Relaxed structures from a DFT study of S on Se's site in free-standing monolayer InSe

They can include metastable forms and reference structures, such as a clean host or a free molecule. Learned potentials proposed many of the starting structures, and made any amorphous part.

A slab (In72SSe71, charge +2), relaxed in HSE06:
144
Lattice="24.2335 0 0 -12.1167 20.9868 0 0 0 21" pbc="T T F"
Se 0.149 2.245 7.552
Se 4.209 2.291 7.631
Se -9.977 19.694 7.63
Se 2.034 5.947 7.743
Se 10.003 19.749 7.742
Se 8.154 2.328 7.85
Se -8.036 16.259 7.849
Se -5.976 19.773 7.793
Se 12.173 2.332 7.937
Se 6.092 5.848 7.853
Se 10.131 5.832 7.91
Se -0.005 9.331 7.942
Se 8.09 9.335 7.904
Se 12.134 9.318 7.934
Se 4.049 9.358 7.9
Se -6.03 12.777 7.937
Se 2.022 12.827 7.922
Se 6.059 12.825 7.912
Se 10.097 12.811 7.904
Se 14.151 12.794 7.91
Se -3.999 16.284 7.889
Se 0.021 16.311 7.922
Se 4.039 16.32 7.922
Se 8.056 16.299 7.899
Se 12.118 16.284 7.852
Se -1.966 19.806 7.889
Se 6.053 19.823 7.943
Se 16.232 2.345 8.023
Se 14.17 5.824 7.98
Se 18.206 5.812 8.043
Se -4.012 9.255 8.022
Se 16.177 9.301 7.98
Se -2.008 12.792 7.95
Se 2.054 19.828 7.95
Se 20.283 2.341 8.201
Se -1.984 5.748 8.2
In 2.185 3.513 8.702
In 12.187 20.835 8.702
In -8.025 20.955 8.934
In -1.696 3.311 9.01
In 6.124 3.492 9.053
In 4.079 7.014 9.094
In 8.108 7.004 9.146
In 12.124 13.961 9.145
In -10.06 17.434 9.053
In 10.101 17.445 9.094
In -6.028 17.46 9.098
In -3.999 20.975 9.098
In 10.136 3.501 9.16
In 14.155 3.498 9.232
In 0.104 7.035 9.195
In 12.125 6.998 9.2
In -6.049 10.477 9.231
In -2.007 10.492 9.237
In 2.036 10.51 9.175
In 6.079 10.501 9.167
In 10.107 10.488 9.174
In 14.138 10.485 9.2
In -4.026 13.978 9.186
In 0.009 13.989 9.189
In 4.046 13.987 9.177
In 8.082 13.969 9.167
In 16.172 13.956 9.16
In -2.003 17.479 9.159
In 2.026 17.483 9.189
In 6.053 17.466 9.175
In 8.097 20.876 9.195
In 0.018 20.982 9.186
In 4.046 20.977 9.237
In 18.166 3.534 9.347
In 16.15 6.999 9.264
In 20.159 6.986 9.347
S -0.639 2.702 11.337
In 2.193 3.683 11.483
In 12.044 20.742 11.482
In 4.013 0.015 11.733
In 8.058 0.002 11.896
In 6.031 3.496 11.862
In 4.061 7.008 11.908
In 8.08 7 11.947
In 12.114 13.987 11.947
In -10.109 17.513 11.862
In -6.07 17.505 11.896
In 10.098 17.463 11.907
In 12.092 -0.002 11.987
In 10.063 3.503 11.961
In 14.074 3.503 12.033
In 12.091 7.005 12.002
In 0.072 7.059 11.984
In -2.022 10.522 12.036
In 2.029 10.516 11.978
In 6.069 10.494 11.969
In 10.093 10.496 11.977
In 14.115 10.511 12.002
In 18.139 10.545 12.033
In -4.05 14.014 11.987
In -0.002 14.003 11.99
In 4.041 13.99 11.979
In 8.082 13.982 11.969
In 16.134 14.019 11.961
In -2.032 17.496 11.959
In 2.009 17.485 11.99
In 6.043 17.47 11.978
In 8.059 20.893 11.984
In 4.013 20.975 12.036
In 18.022 3.563 12.136
In 16.101 7.027 12.07
In 20.061 7.096 12.135
In 21.931 3.662 12.822
Se 3.872 2.345 12.993
Se -10.192 19.957 12.993
Se 2.02 5.705 13.127
Se -6.146 19.872 13.092
Se 10.206 19.883 13.126
Se 8.001 2.329 13.161
Se 6.036 5.799 13.158
Se 10.065 5.823 13.232
Se 4.034 9.296 13.206
Se 8.071 9.316 13.225
Se 2.022 12.829 13.243
Se 6.063 12.823 13.23
Se 10.104 12.836 13.225
Se 14.126 12.856 13.232
Se -0.02 16.334 13.238
Se 4.037 16.319 13.243
Se 8.103 16.343 13.206
Se -8.114 16.391 13.161
Se -4.075 16.362 13.206
Se 12.132 16.358 13.157
Se -2.071 19.832 13.206
Se 12.053 2.326 13.253
Se 16.071 2.31 13.336
Se 14.093 5.832 13.293
Se 0.019 9.34 13.276
Se 12.1 9.337 13.253
Se -4.062 9.412 13.336
Se 16.132 9.364 13.293
Se -6.085 12.883 13.254
Se -2.027 12.855 13.26
Se 1.99 19.813 13.26
Se 6.057 19.799 13.276
Se 19.991 2.205 13.447
Se 18.116 5.864 13.412
Se -2.011 6.07 13.448

A slab (In72SSe71), relaxed in HSE06:
144
Lattice="24.2335 0 0 -12.1167 20.9868 0 0 0 21" pbc="T T F"
Se -0.001 2.331 7.821
Se 4.042 2.331 7.848
Se -2.021 5.832 7.85
Se 2.02 5.833 7.848
Se -10.096 19.818 7.849
Se 8.078 2.333 7.866
Se 12.117 2.333 7.87
Se 16.156 2.333 7.869
Se 20.191 2.331 7.851
Se 6.059 5.83 7.865
Se 10.098 5.83 7.872
Se 14.136 5.83 7.872
Se 18.174 5.83 7.867
Se -4.04 9.326 7.867
Se 0 9.331 7.858
Se 4.04 9.327 7.867
Se 8.079 9.328 7.872
Se 12.117 9.327 7.874
Se 16.155 9.327 7.872
Se -6.06 12.824 7.87
Se -2.02 12.826 7.865
Se 2.02 12.826 7.865
Se 6.06 12.825 7.871
Se 10.097 12.824 7.872
Se 14.136 12.824 7.872
Se -8.079 16.322 7.866
Se -4.038 16.322 7.864
Se 0.001 16.323 7.867
Se 4.039 16.322 7.867
Se 8.078 16.322 7.868
Se 12.116 16.321 7.865
Se -6.056 19.819 7.856
Se -2.018 19.821 7.865
Se 2.019 19.821 7.866
Se 6.055 19.819 7.86
Se 10.095 19.818 7.85
In -0.001 0.007 9.092
In 4.038 -0.001 9.104
In 8.077 -0.001 9.115
In 12.117 0 9.121
In 16.156 -0.001 9.119
In 20.195 0 9.106
In -2.012 3.493 9.09
In 2.013 3.494 9.087
In 6.054 3.496 9.114
In 10.096 3.497 9.123
In 14.137 3.497 9.125
In 18.18 3.496 9.117
In -4.036 6.992 9.116
In -0.001 6.996 9.105
In 4.036 6.992 9.115
In 8.077 6.995 9.123
In 12.117 6.995 9.127
In 16.157 6.995 9.124
In -6.058 10.492 9.124
In -2.019 10.493 9.116
In 2.018 10.493 9.117
In 6.058 10.493 9.124
In 10.097 10.493 9.127
In 14.137 10.493 9.127
In -8.078 13.992 9.123
In -4.039 13.991 9.12
In 0 13.991 9.119
In 4.039 13.991 9.121
In 8.078 13.992 9.125
In 12.117 13.992 9.124
In -10.099 17.493 9.114
In -6.058 17.49 9.115
In -2.02 17.489 9.118
In 2.02 17.489 9.12
In 6.058 17.489 9.119
In 10.098 17.493 9.117
In 0.001 0.043 11.891
In 4.037 0.002 11.903
In 8.075 0 11.914
In 12.117 0 11.92
In 16.159 -0.001 11.918
In 20.198 0.002 11.905
In -1.986 3.478 11.889
In 1.985 3.478 11.887
In 6.041 3.495 11.914
In 10.093 3.497 11.923
In 14.141 3.497 11.924
In 18.192 3.496 11.917
In -4.028 6.982 11.916
In 0.001 6.991 11.904
In 4.028 6.982 11.914
In 8.074 6.993 11.922
In 12.117 6.994 11.926
In 16.16 6.993 11.924
In -6.055 10.49 11.923
In -2.017 10.491 11.915
In 2.018 10.491 11.916
In 6.056 10.49 11.923
In 10.096 10.494 11.926
In 14.137 10.494 11.926
In -8.079 13.996 11.922
In -4.039 13.991 11.919
In 0 13.99 11.918
In 4.039 13.991 11.921
In 8.08 13.996 11.924
In 12.117 13.996 11.923
In -10.104 17.505 11.914
In -6.06 17.492 11.914
In -2.02 17.489 11.918
In 2.02 17.49 11.92
In 6.06 17.492 11.918
In 10.105 17.506 11.917
S 0 2.334 12.978
Se 4.008 2.332 13.156
Se 8.065 2.332 13.167
Se 12.116 2.332 13.174
Se 16.169 2.332 13.17
Se 20.226 2.332 13.159
Se -2.004 5.803 13.157
Se 2.005 5.803 13.157
Se 6.051 5.825 13.17
Se 10.094 5.828 13.177
Se 14.139 5.829 13.178
Se 18.183 5.826 13.173
Se -4.033 9.317 13.169
Se 0 9.319 13.166
Se 4.033 9.316 13.168
Se 8.076 9.325 13.177
Se 12.117 9.327 13.179
Se 16.158 9.326 13.177
Se -6.058 12.826 13.173
Se -2.019 12.822 13.171
Se 2.019 12.822 13.172
Se 6.058 12.825 13.174
Se 10.098 12.828 13.178
Se 14.136 12.828 13.177
Se -8.084 16.334 13.167
Se -4.042 16.325 13.17
Se 0 16.323 13.171
Se 4.041 16.324 13.172
Se 8.085 16.334 13.169
Se 12.118 16.332 13.171
Se -10.112 19.848 13.155
Se -6.065 19.825 13.165
Se -2.022 19.822 13.171
Se 2.021 19.822 13.172
Se 6.066 19.825 13.169
Se 10.113 19.848 13.157

A slab (In72SSe71, charge -1, net moment 1 μB), relaxed in r2SCAN+rVV10:
144
Lattice="24.0428 0 0 -12.0214 20.8217 0 0 0 21" pbc="T T F"
Se 0.002 2.316 7.808
Se 4.011 2.314 7.837
Se 16.03 2.317 7.849
Se 20.034 2.314 7.835
Se -2.003 5.789 7.835
Se 2.006 5.79 7.834
Se 6.012 5.786 7.85
Se 18.033 5.786 7.848
Se 0.002 9.259 7.843
Se -2.003 12.727 7.848
Se 2.006 12.727 7.849
Se -4.006 16.196 7.848
Se 0.001 16.197 7.849
Se 4.008 16.195 7.848
Se -10.014 19.664 7.833
Se -6.006 19.666 7.843
Se -2.001 19.667 7.848
Se 2.004 19.667 7.848
Se 6.009 19.665 7.841
Se 10.019 19.665 7.834
Se 8.015 2.317 7.85
Se 12.023 2.317 7.853
Se 10.019 5.786 7.854
Se 14.026 5.786 7.854
Se -4.006 9.255 7.85
Se 4.01 9.255 7.851
Se 8.016 9.256 7.855
Se 12.023 9.256 7.856
Se 16.03 9.256 7.854
Se -6.01 12.726 7.853
Se 6.014 12.726 7.853
Se 10.019 12.726 7.853
Se 14.026 12.726 7.853
Se -8.014 16.197 7.851
Se 8.017 16.197 7.85
Se 12.022 16.196 7.85
In 0.003 0.01 9.098
In 4.008 0.001 9.111
In 8.016 0.002 9.122
In 12.023 0.002 9.125
In 16.031 0.002 9.121
In 20.038 0.001 9.111
In -1.995 3.468 9.098
In 1.998 3.47 9.098
In 6.008 3.471 9.123
In 10.018 3.472 9.129
In 14.028 3.472 9.128
In 18.038 3.471 9.121
In -4.002 6.939 9.122
In 0.002 6.942 9.112
In 4.005 6.94 9.123
In 8.014 6.941 9.129
In 12.023 6.942 9.13
In 16.032 6.941 9.128
In -6.008 10.412 9.128
In -2.001 10.413 9.122
In 2.004 10.412 9.123
In 6.012 10.412 9.129
In 10.019 10.413 9.13
In 14.027 10.413 9.13
In -8.013 13.884 9.128
In -4.005 13.883 9.125
In 0.002 13.883 9.124
In 4.008 13.883 9.125
In 8.017 13.885 9.129
In 12.023 13.883 9.128
In -10.018 17.359 9.122
In -6.009 17.354 9.122
In -2.003 17.354 9.124
In 2.006 17.354 9.124
In 6.011 17.354 9.122
In 10.02 17.359 9.122
In 0.003 0.043 11.887
In 4.006 0.002 11.899
In 8.013 0.003 11.91
In 12.023 0.002 11.913
In 16.033 0.002 11.909
In 20.039 0.002 11.898
In -1.967 3.451 11.886
In 1.969 3.453 11.886
In 5.995 3.469 11.912
In 10.014 3.471 11.917
In 14.031 3.471 11.916
In 18.05 3.47 11.91
In -3.995 6.929 11.911
In 0.002 6.94 11.899
In 3.998 6.929 11.911
In 8.012 6.94 11.916
In 12.023 6.942 11.918
In 16.034 6.94 11.915
In -6.006 10.409 11.916
In -2.001 10.41 11.91
In 2.004 10.41 11.91
In 6.009 10.41 11.917
In 10.018 10.414 11.918
In 14.027 10.414 11.918
In -8.015 13.888 11.916
In -4.006 13.883 11.913
In 0.001 13.882 11.912
In 4.009 13.883 11.913
In 8.018 13.888 11.917
In 12.023 13.886 11.916
In -10.023 17.37 11.911
In -6.011 17.356 11.91
In -2.003 17.354 11.912
In 2.006 17.354 11.912
In 6.013 17.355 11.909
In 10.025 17.371 11.91
S 0.002 2.316 13.007
Se 3.977 2.314 13.174
Se 8.004 2.316 13.186
Se 12.023 2.315 13.188
Se 16.042 2.316 13.185
Se 20.067 2.314 13.173
Se -1.987 5.759 13.174
Se 1.99 5.76 13.176
Se 6.005 5.782 13.188
Se 10.017 5.785 13.192
Se 14.029 5.785 13.191
Se 18.04 5.782 13.188
Se -4 9.246 13.185
Se 0.001 9.249 13.183
Se 4.003 9.246 13.186
Se 8.014 9.254 13.192
Se 12.023 9.256 13.192
Se 16.032 9.254 13.191
Se -6.009 12.727 13.189
Se -2.002 12.724 13.187
Se 2.005 12.724 13.187
Se 6.013 12.727 13.189
Se 10.02 12.729 13.192
Se 14.026 12.729 13.192
Se -8.019 16.207 13.185
Se -4.008 16.198 13.187
Se 0.001 16.197 13.186
Se 4.01 16.198 13.187
Se 8.022 16.208 13.185
Se 12.022 16.204 13.186
Se -10.031 19.693 13.176
Se -6.015 19.671 13.183
Se -2.004 19.668 13.187
Se 2.008 19.668 13.186
Se 6.018 19.67 13.183
Se 10.035 19.694 13.174

A slab (In72SSe71, charge -2), relaxed in r2SCAN+rVV10:
144
Lattice="24.0428 0 0 -12.0214 20.8217 0 0 0 21" pbc="T T F"
Se 0.002 2.316 7.803
Se 4.011 2.317 7.836
Se 16.028 2.318 7.847
Se 20.031 2.317 7.833
Se -2.004 5.79 7.831
Se 2.005 5.789 7.832
Se 6.012 5.787 7.848
Se 18.031 5.788 7.844
Se -4.008 9.257 7.847
Se 0.001 9.261 7.839
Se 4.009 9.256 7.85
Se -2.003 12.728 7.846
Se 2.005 12.728 7.847
Se -8.013 16.196 7.848
Se -4.005 16.197 7.846
Se 0.001 16.198 7.848
Se 4.007 16.196 7.846
Se 8.017 16.198 7.849
Se 12.022 16.197 7.85
Se -10.013 19.666 7.831
Se -6.004 19.666 7.84
Se -2.002 19.668 7.848
Se 2.003 19.668 7.846
Se 6.008 19.666 7.84
Se 10.017 19.666 7.829
Se 8.015 2.318 7.85
Se 12.021 2.318 7.853
Se 10.018 5.787 7.854
Se 14.024 5.788 7.852
Se 8.015 9.257 7.854
Se 12.022 9.257 7.855
Se 16.028 9.258 7.852
Se -6.011 12.727 7.851
Se 6.013 12.727 7.852
Se 10.019 12.727 7.851
Se 14.026 12.727 7.851
In 0.001 0.01 9.094
In 4.01 0.002 9.109
In 8.015 0.003 9.123
In 12.022 0.003 9.125
In 16.029 0.003 9.12
In 20.037 0.003 9.107
In -1.996 3.468 9.095
In 1.996 3.47 9.099
In 6.007 3.473 9.123
In 10.017 3.473 9.13
In 14.026 3.474 9.128
In 18.035 3.474 9.12
In -4.004 6.941 9.119
In 0.001 6.943 9.108
In 4.004 6.939 9.121
In 8.013 6.943 9.129
In 12.022 6.944 9.131
In 16.03 6.943 9.126
In -6.009 10.413 9.127
In -2.002 10.414 9.12
In 2.003 10.413 9.121
In 6.011 10.413 9.129
In 10.018 10.415 9.131
In 14.026 10.415 9.13
In -8.014 13.884 9.128
In -4.006 13.884 9.124
In 0.001 13.884 9.123
In 4.008 13.884 9.125
In 8.016 13.885 9.128
In 12.022 13.884 9.127
In -10.016 17.359 9.12
In -6.009 17.355 9.121
In -2.003 17.354 9.124
In 2.005 17.354 9.123
In 6.011 17.355 9.121
In 10.02 17.361 9.122
In -0.001 0.045 11.886
In 4.007 0.004 11.899
In 8.013 0.004 11.914
In 12.022 0.003 11.916
In 16.031 0.004 11.911
In 20.038 0.004 11.898
In -1.967 3.453 11.886
In 1.966 3.452 11.89
In 5.995 3.472 11.914
In 10.013 3.472 11.921
In 14.03 3.473 11.919
In 18.048 3.471 11.912
In -3.997 6.931 11.91
In 0.001 6.941 11.899
In 3.996 6.93 11.913
In 8.011 6.942 11.92
In 12.022 6.943 11.922
In 16.032 6.941 11.917
In -6.007 10.411 11.918
In -2.002 10.411 11.911
In 2.003 10.411 11.912
In 6.008 10.411 11.921
In 10.017 10.416 11.922
In 14.026 10.416 11.921
In -8.015 13.889 11.919
In -4.007 13.884 11.915
In 0.001 13.883 11.914
In 4.008 13.884 11.916
In 8.016 13.889 11.919
In 12.022 13.887 11.918
In -10.022 17.372 11.911
In -6.011 17.357 11.912
In -2.004 17.355 11.915
In 2.005 17.355 11.914
In 6.013 17.357 11.911
In 10.024 17.373 11.913
S -0.003 2.316 13.011
Se 3.977 2.316 13.174
Se 8.002 2.316 13.191
Se 12.022 2.316 13.193
Se 16.041 2.317 13.188
Se 20.066 2.316 13.172
Se -1.988 5.761 13.174
Se 1.987 5.761 13.177
Se 6.004 5.784 13.193
Se 10.016 5.786 13.197
Se 14.028 5.786 13.195
Se 18.039 5.784 13.189
Se -4.001 9.247 13.187
Se 0 9.249 13.185
Se 4.001 9.246 13.188
Se 8.013 9.256 13.196
Se 12.022 9.258 13.197
Se 16.031 9.256 13.193
Se -6.01 12.728 13.192
Se -2.003 12.724 13.189
Se 2.004 12.725 13.19
Se 6.011 12.728 13.193
Se 10.018 12.731 13.197
Se 14.025 12.731 13.196
Se -8.02 16.209 13.187
Se -4.008 16.199 13.19
Se 0.001 16.198 13.19
Se 4.01 16.199 13.19
Se 8.021 16.209 13.187
Se 12.022 16.206 13.186
Se -10.033 19.697 13.174
Se -6.017 19.671 13.186
Se -2.005 19.669 13.191
Se 2.007 19.669 13.19
Se 6.017 19.672 13.184
Se 10.032 19.697 13.177

A slab (In72SSe71, charge +2), relaxed in HSE06:
144
Lattice="24.2335 0 0 -12.1167 20.9868 0 0 0 21" pbc="T T F"
Se 4.067 2.331 7.815
Se 16.141 2.33 7.834
Se 18.164 5.848 7.849
Se 2.033 5.854 7.814
Se 0.001 9.348 7.832
Se 8.069 16.311 7.834
Se 12.127 16.305 7.848
Se -6.041 19.812 7.834
Se 6.031 19.805 7.832
Se 0.024 2.346 7.902
Se 8.082 2.328 7.864
Se 12.124 2.332 7.878
Se 20.165 2.338 7.898
Se 6.061 5.831 7.851
Se 10.106 5.83 7.897
Se 14.144 5.832 7.854
Se -2.018 5.873 7.88
Se -4.039 9.348 7.852
Se 4.038 9.333 7.864
Se 8.082 9.335 7.898
Se 12.129 9.335 7.875
Se 16.162 9.337 7.85
Se -6.054 12.828 7.856
Se -2.022 12.827 7.858
Se 2.022 12.828 7.874
Se 6.062 12.831 7.879
Se 10.103 12.831 7.855
Se 14.147 12.827 7.85
Se -8.06 16.313 7.85
Se -4.039 16.321 7.859
Se 0.002 16.325 7.88
Se 4.04 16.324 7.857
Se -10.06 19.801 7.878
Se -2.016 19.822 7.874
Se 2.02 19.822 7.857
Se 10.088 19.791 7.898
In 4.091 0.012 9.091
In 16.144 0.008 9.107
In -2.028 3.531 9.051
In 2.092 3.54 9.066
In 6.069 3.502 9.104
In 10.099 3.486 9.117
In 14.143 3.508 9.116
In 18.116 3.529 9.099
In 0.038 7.037 9.09
In 4.048 7.002 9.104
In 8.071 6.991 9.111
In 12.141 7.003 9.115
In 16.146 7.018 9.113
In 20.166 7.034 9.104
In -6.061 10.505 9.116
In -2.016 10.502 9.113
In 2.014 10.495 9.113
In 6.049 10.501 9.117
In 10.116 10.51 9.115
In 14.157 10.506 9.115
In -8.069 13.984 9.115
In -4.041 13.99 9.115
In -0.008 13.986 9.113
In 4.038 13.999 9.115
In 8.09 13.992 9.116
In 12.132 13.973 9.113
In 10.095 17.422 9.1
In 14.155 17.445 9.103
In -6.051 17.487 9.113
In -2.028 17.485 9.113
In 2.027 17.493 9.112
In 6.06 17.475 9.107
In -12.093 20.963 9.051
In -4.04 20.982 9.114
In 0.006 20.983 9.115
In 8.033 20.96 9.074
In 0.028 0.009 11.872
In 4.089 0.009 11.892
In 16.147 0.008 11.907
In -1.995 3.515 11.873
In 2.059 3.52 11.867
In 6.057 3.5 11.902
In 10.095 3.482 11.923
In 14.15 3.504 11.917
In 18.13 3.525 11.9
In -4.055 7.025 11.907
In 0.034 7.034 11.891
In 4.04 6.994 11.902
In 8.066 6.989 11.918
In 12.141 7.001 11.92
In 16.152 7.016 11.912
In -6.055 10.501 11.918
In -2.015 10.496 11.914
In 2.013 10.491 11.914
In 6.043 10.499 11.923
In 10.114 10.512 11.92
In 14.159 10.507 11.917
In -8.07 13.991 11.917
In -4.042 13.989 11.916
In -0.008 13.984 11.916
In 4.039 13.999 11.919
In 8.09 14 11.917
In 12.132 13.979 11.912
In 10.099 17.436 11.901
In -10.081 17.461 11.906
In -6.054 17.493 11.915
In -2.03 17.486 11.916
In 2.028 17.494 11.914
In 6.061 17.478 11.907
In -4.046 20.982 11.915
In 0.007 20.983 11.919
In 8.029 20.957 11.883
S 0.019 2.342 12.836
Se 20.209 2.334 13.054
Se -1.999 5.831 13.097
Se 10.102 5.829 13.135
Se 8.08 9.331 13.135
Se 0.002 16.324 13.145
Se -10.085 19.838 13.099
Se 10.106 19.831 13.056
Se 4.025 2.332 13.153
Se 8.064 2.329 13.163
Se 12.126 2.332 13.158
Se 16.162 2.328 13.182
Se 2.013 5.818 13.153
Se 6.047 5.824 13.162
Se 14.15 5.83 13.175
Se 18.178 5.839 13.159
Se -4.032 9.333 13.175
Se 0.001 9.329 13.183
Se 4.029 9.318 13.163
Se 12.13 9.335 13.155
Se 16.166 9.333 13.179
Se -6.055 12.827 13.175
Se -2.022 12.823 13.17
Se 2.02 12.824 13.155
Se 6.063 12.834 13.157
Se 10.105 12.837 13.175
Se 14.146 12.832 13.178
Se -8.07 16.327 13.174
Se -4.043 16.323 13.17
Se 4.044 16.329 13.168
Se 8.077 16.33 13.183
Se 12.126 16.321 13.161
Se -6.057 19.821 13.186
Se -2.02 19.823 13.155
Se 2.027 19.823 13.168
Se 6.046 19.814 13.166

A slab (In72SSe71, charge +1, net moment 1 μB), relaxed in HSE06:
144
Lattice="24.2335 0 0 -12.1167 20.9868 0 0 0 21" pbc="T T F"
Se 4.061 2.325 7.827
Se 16.134 2.326 7.844
Se 2.038 5.845 7.83
Se 18.155 5.841 7.847
Se -4.045 9.349 7.844
Se 0.003 9.353 7.836
Se -10.08 19.805 7.827
Se -6.054 19.818 7.849
Se 6.038 19.805 7.836
Se 10.093 19.797 7.831
Se 0.026 2.317 7.917
Se 8.082 2.332 7.854
Se 12.11 2.332 7.858
Se 20.161 2.314 7.946
Se 6.066 5.83 7.854
Se 10.096 5.831 7.858
Se 14.127 5.83 7.86
Se -2.021 5.867 7.946
Se 4.043 9.335 7.855
Se 8.079 9.329 7.859
Se 12.114 9.329 7.86
Se 16.15 9.335 7.86
Se -6.061 12.831 7.858
Se -2.021 12.83 7.857
Se 2.02 12.832 7.853
Se 6.058 12.825 7.857
Se 10.097 12.824 7.859
Se 14.135 12.825 7.858
Se -8.076 16.32 7.854
Se -4.038 16.324 7.853
Se -0.003 16.325 7.854
Se 4.033 16.319 7.853
Se 8.073 16.316 7.855
Se 12.12 16.316 7.854
Se -2.02 19.82 7.853
Se 2.014 19.82 7.857
In -2.017 3.496 9.025
In 8.081 -0.001 9.108
In 12.11 -0.001 9.112
In 2.09 3.525 9.084
In 6.071 3.499 9.106
In 10.095 3.501 9.114
In 14.117 3.5 9.114
In 18.099 3.527 9.11
In 4.063 7.009 9.106
In 8.084 7 9.114
In 12.107 7.001 9.116
In 16.128 7.012 9.114
In 20.132 7.047 9.11
In 0.065 7.051 9.099
In -2.02 10.506 9.107
In 2.029 10.509 9.107
In 6.065 10.498 9.114
In 10.096 10.494 9.116
In 14.127 10.499 9.116
In 18.163 10.509 9.114
In -4.042 13.997 9.112
In 0 13.997 9.11
In 4.041 13.99 9.111
In 8.078 13.983 9.114
In 12.115 13.984 9.114
In 16.151 13.992 9.114
In -10.092 17.477 9.106
In -6.056 17.487 9.108
In -2.021 17.49 9.11
In 2.015 17.486 9.11
In 6.049 17.472 9.107
In 10.097 17.461 9.107
In 8.063 20.903 9.099
In 12.129 20.912 9.084
In -8.069 20.982 9.096
In 4.028 20.98 9.107
In 8.079 -0.001 11.907
In 12.11 -0.001 11.911
In -1.981 3.476 11.934
In 2.059 3.507 11.878
In 6.057 3.498 11.908
In 10.091 3.501 11.915
In 14.121 3.5 11.915
In 18.114 3.525 11.905
In 0.065 7.047 11.894
In 4.055 6.998 11.908
In 8.081 6.999 11.914
In 12.108 7 11.917
In 16.131 7.01 11.915
In 20.141 7.035 11.905
In -6.068 10.506 11.915
In -2.019 10.504 11.908
In 2.029 10.507 11.909
In 6.063 10.495 11.915
In 10.095 10.494 11.917
In 14.128 10.499 11.917
In -4.042 13.997 11.911
In 0 13.996 11.91
In 4.041 13.99 11.912
In 8.079 13.986 11.915
In 12.115 13.987 11.914
In 16.15 13.995 11.915
In -10.098 17.49 11.909
In -6.058 17.489 11.907
In -2.022 17.49 11.91
In 2.015 17.486 11.91
In 6.051 17.474 11.909
In 10.103 17.474 11.908
In 8.066 20.904 11.894
In 12.129 20.948 11.878
In -8.072 20.983 11.896
In 4.03 20.981 11.908
S 0.024 2.318 12.86
Se 20.198 2.315 13.043
Se -2.003 5.835 13.043
Se 4.025 2.325 13.162
Se 8.069 2.331 13.163
Se 12.111 2.331 13.168
Se 16.148 2.325 13.173
Se 2.021 5.814 13.159
Se 6.058 5.825 13.166
Se 10.094 5.829 13.172
Se 14.13 5.829 13.171
Se 18.164 5.836 13.173
Se -4.037 9.337 13.173
Se 0.003 9.342 13.172
Se 4.036 9.324 13.163
Se 8.076 9.327 13.171
Se 12.114 9.329 13.172
Se 16.153 9.333 13.171
Se -6.06 12.831 13.168
Se -2.021 12.826 13.163
Se 2.019 12.829 13.166
Se 6.057 12.826 13.169
Se 10.097 12.827 13.171
Se 14.135 12.829 13.172
Se -8.081 16.332 13.164
Se -4.041 16.326 13.166
Se -0.003 16.325 13.166
Se 4.036 16.322 13.166
Se 8.079 16.328 13.163
Se 12.12 16.326 13.166
Se -10.099 19.836 13.162
Se -6.064 19.824 13.158
Se -2.023 19.822 13.166
Se 2.018 19.821 13.163
Se 6.047 19.811 13.173
Se 10.112 19.827 13.159
